Relaxed point defects in Sc3W2Si4 (Pnma)

Each is one defect in a periodic cell, named by the atoms that it adds and removes. Nearby atoms may have rearranged, and its site needn't be the most stable one. Unless it was free, the lattice is the bulk crystal's, which may come from another functional.

One Sc vacancy (Sc23Si32W16), relaxed in r2SCAN:
71
Lattice="-6.6576 0 6.8464 13.3152 0 0 0 12.8722 0" pbc="T T T"
Sc 8.868 3.218 0.011
Sc 11.112 9.654 0.004
Si 4.436 6.916 0.238
Si 11.095 6.912 0.249
Si 4.436 12.392 0.238
Si 11.095 12.396 0.249
Si 4.547 3.218 0.744
Si 11.416 3.218 0.818
Si 0.324 9.654 0.87
Si 6.974 9.654 0.875
Sc 0.016 1.221 1.159
Sc 6.648 1.227 1.165
Sc 0.016 5.215 1.159
Sc 6.648 5.209 1.165
W 2.266 7.978 1.226
W 8.924 7.992 1.24
W 2.266 11.331 1.226
W 8.924 11.316 1.24
W -1.052 7.997 2.187
W 5.59 7.991 2.19
W -1.052 11.311 2.187
W 5.59 11.317 2.19
Sc 3.335 1.213 2.274
Sc 9.99 1.222 2.263
Sc 3.335 5.223 2.274
Sc 9.99 5.214 2.263
Si 1.398 3.218 2.577
Si 8.072 3.218 2.619
Si 3.64 9.654 2.552
Si 10.303 9.654 2.556
Si 1.108 6.92 3.188
Si 7.764 6.911 3.188
Si 1.108 12.388 3.188
Si 7.764 12.397 3.188
Sc -1.131 3.218 3.422
Sc 5.528 3.218 3.407
Sc 1.123 9.654 3.425
Sc 7.776 9.654 3.43
Si -1.116 0.486 3.656
Si 5.554 0.486 3.676
Si -1.116 5.95 3.656
Si 5.554 5.95 3.676
Si 3.013 3.218 4.29
Si -1.385 9.654 4.256
Si 5.264 9.654 4.256
Si -3.697 3.218 4.421
Sc -3.331 7.671 4.582
Sc 3.317 7.654 4.589
Sc -3.331 11.638 4.582
Sc 3.317 11.654 4.589
W 1.062 1.57 4.651
W 7.717 1.561 4.682
W 1.062 4.866 4.651
W 7.717 4.875 4.682
W -2.263 1.556 5.608
W 4.393 1.57 5.614
W -2.263 4.88 5.608
W 4.393 4.866 5.614
Sc -0.01 7.654 5.687
Sc 6.651 7.657 5.698
Sc -0.01 11.654 5.687
Sc 6.651 11.651 5.698
Si -0.328 3.218 6.006
Si 6.412 3.218 6.005
Si -4.714 9.654 6.015
Si 1.941 9.654 6.022
Si -4.431 0.492 6.579
Si 2.213 0.487 6.606
Si -4.431 5.944 6.579
Si 2.213 5.949 6.606
Sc -2.204 9.654 6.845

One W vacancy (Sc24Si32W15), relaxed in r2SCAN:
71
Lattice="-6.6576 0 6.8464 13.3152 0 0 0 12.8722 0" pbc="T T T"
Sc 2.201 3.219 0.003
Sc 4.452 9.659 0.002
Si 4.442 6.923 0.247
Si 11.101 6.914 0.237
Si 11.068 12.427 0.167
Si 4.442 12.396 0.256
Si 4.716 3.227 0.834
Si 11.411 3.257 0.863
Si 6.976 9.648 0.876
Si 0.311 9.667 0.871
Sc 0.033 1.238 1.211
Sc 6.681 1.22 1.166
Sc 0.014 5.24 1.158
Sc 6.672 5.223 1.163
W 2.268 8.003 1.239
W 8.93 7.985 1.228
W 2.266 11.313 1.235
W 8.913 11.295 1.234
Sc 3.341 1.202 2.234
W -1.06 8.001 2.188
W 5.595 7.988 2.2
W -1.105 11.342 2.153
W 5.593 11.305 2.205
Sc 9.997 1.198 2.279
Sc 3.334 5.227 2.277
Sc 10.004 5.233 2.265
Si 1.401 3.226 2.612
Si 8.058 3.24 2.592
Si 3.641 9.655 2.562
Si 10.301 9.65 2.55
Si 1.115 6.927 3.186
Si 7.769 6.917 3.189
Si 1.104 12.396 3.185
Si 7.757 12.39 3.167
Sc -1.12 3.22 3.427
Sc 5.535 3.197 3.429
Sc 1.116 9.662 3.42
Sc 7.784 9.652 3.422
Si -1.124 0.461 3.691
Si 5.565 0.518 3.713
Si 5.549 5.941 3.672
Si -1.095 5.971 3.685
Si 5.277 9.642 4.247
Si -1.392 9.666 4.25
Si 3.04 3.104 4.327
Si -3.632 3.23 4.291
W 7.749 1.565 4.627
W 1.069 4.871 4.644
Sc -3.332 7.654 4.584
Sc 3.321 7.66 4.583
Sc -3.342 11.648 4.581
Sc 3.319 11.636 4.582
W 1.027 1.565 4.664
W 7.721 4.87 4.682
W -2.267 1.569 5.626
W 4.388 4.829 5.607
W -2.26 4.88 5.618
Sc 0 7.656 5.694
Sc 6.659 7.658 5.687
Sc -0.019 11.646 5.697
Sc 6.663 11.636 5.68
Si 6.313 3.162 5.943
Si -0.312 3.23 5.989
Si 1.941 9.647 6.01
Si -4.715 9.651 6.018
Si -4.448 0.473 6.592
Si 2.176 0.457 6.586
Si 2.226 5.941 6.592
Si -4.428 5.952 6.617
Sc 2.232 3.188 6.837
Sc 4.448 9.661 6.84

One Si vacancy (Sc24Si31W16, net moment 1.1 μB), relaxed in r2SCAN:
71
Lattice="-6.6576 0 6.8464 13.3152 0 0 0 12.8722 0" pbc="T T T"
Sc 2.169 3.218 0.053
Si 4.434 6.916 0.232
Si 11.093 6.923 0.216
Si 4.434 12.392 0.232
Si 11.093 12.385 0.216
Si 4.682 3.218 0.829
Si 11.409 3.218 0.827
Si 0.313 9.654 0.848
Si 6.978 9.654 0.861
Sc -0.064 1.113 1.058
Sc -0.064 5.323 1.058
Sc 6.652 1.222 1.156
Sc 6.652 5.214 1.156
W 2.263 8 1.22
W 8.934 8.002 1.231
W 2.263 11.309 1.22
W 8.934 11.306 1.231
W -1.059 7.998 2.174
W 5.6 7.993 2.176
W -1.059 11.31 2.174
W 5.6 11.316 2.176
Sc 3.32 1.174 2.257
Sc 10.013 1.22 2.26
Sc 10.013 5.216 2.26
Sc 3.32 5.262 2.257
Si 3.647 9.654 2.543
Si 10.309 9.654 2.546
Si 8.047 3.218 2.597
Si 1.117 6.876 3.154
Si 7.772 6.911 3.166
Si 1.117 12.433 3.154
Si 7.772 12.397 3.166
Sc -0.929 3.218 3.37
Sc 5.478 3.218 3.412
Sc 1.122 9.654 3.405
Sc 7.784 9.654 3.412
Si -1.088 0.503 3.643
Si -1.088 5.933 3.643
Si 5.537 0.485 3.66
Si 5.537 5.951 3.66
Si 2.829 3.218 4.153
Si -1.386 9.654 4.242
Si 5.275 9.654 4.237
Si -3.607 3.218 4.279
W 7.72 1.568 4.642
W 7.72 4.868 4.642
Sc -3.331 7.636 4.572
Sc 3.316 7.663 4.572
Sc 3.316 11.645 4.572
Sc -3.331 11.672 4.572
W 1.05 1.503 4.745
W 1.05 4.933 4.745
W -2.261 1.565 5.601
W 4.374 1.577 5.596
W -2.261 4.871 5.601
W 4.374 4.859 5.596
Sc -0.008 7.651 5.677
Sc 6.649 7.68 5.654
Sc 6.649 11.629 5.654
Sc -0.008 11.658 5.677
Si -0.316 3.218 5.983
Si 6.341 3.218 5.961
Si -4.714 9.654 5.999
Si 1.933 9.654 6.002
Si -4.436 0.496 6.595
Si 2.224 0.471 6.611
Si -4.436 5.94 6.595
Si 2.224 5.965 6.611
Sc 2.22 3.218 6.835
Sc -2.205 9.654 6.834
Sc 4.443 9.654 6.833
